Relaxed crystal structures

Zr5PdSb3 (P63/mcm), no spin, relaxed in r2SCAN:
{"group": "P6_3/mcm", "cell": {"a": 8.701, "c": 5.827}, "sites": [["Zr", "4d", "1/3", "2/3", 0], ["Zr", "6g", 0.271, 0, 0.25], ["Pd", "2b", 0, 0, 0], ["Sb", "6g", 0.6164, 0, 0.25]]}

Zr5FeSb3 (P63/mcm), no spin, relaxed in r2SCAN:
{"group": "P6_3/mcm", "cell": {"a": 8.631, "c": 5.797}, "sites": [["Zr", "4d", "1/3", "2/3", 0], ["Zr", "6g", 0.2439, 0, 0.25], ["Fe", "2b", 0, 0, 0], ["Sb", "6g", 0.6045, 0, 0.25]]}

Zr5AuSb3 (P63/mcm), no spin, relaxed in r2SCAN:
{"group": "P6_3/mcm", "cell": {"a": 8.724, "c": 5.886}, "sites": [["Zr", "4d", "1/3", "2/3", 0], ["Zr", "6g", 0.2764, 0, 0.25], ["Au", "2b", 0, 0, 0], ["Sb", "6g", 0.6171, 0, 0.25]]}

Zr5RuSb3 (P63/mcm), relaxed in PBEsol:
{"group": "P6_3/mcm", "cell": {"a": 8.603, "c": 5.801}, "sites": [["Zr", "4d", "1/3", "2/3", 0], ["Zr", "6g", 0.2569, 0, 0.25], ["Ru", "2b", 0, 0, 0], ["Sb", "6g", 0.6066, 0, 0.25]]}

Zr5NiSb3 (P63/mcm), relaxed in PBEsol:
{"group": "P6_3/mcm", "cell": {"a": 8.526, "c": 5.726}, "sites": [["Zr", "4d", "1/3", "2/3", 0], ["Zr", "6g", 0.257, 0, 0.25], ["Ni", "2b", 0, 0, 0], ["Sb", "6g", 0.6118, 0, 0.25]]}
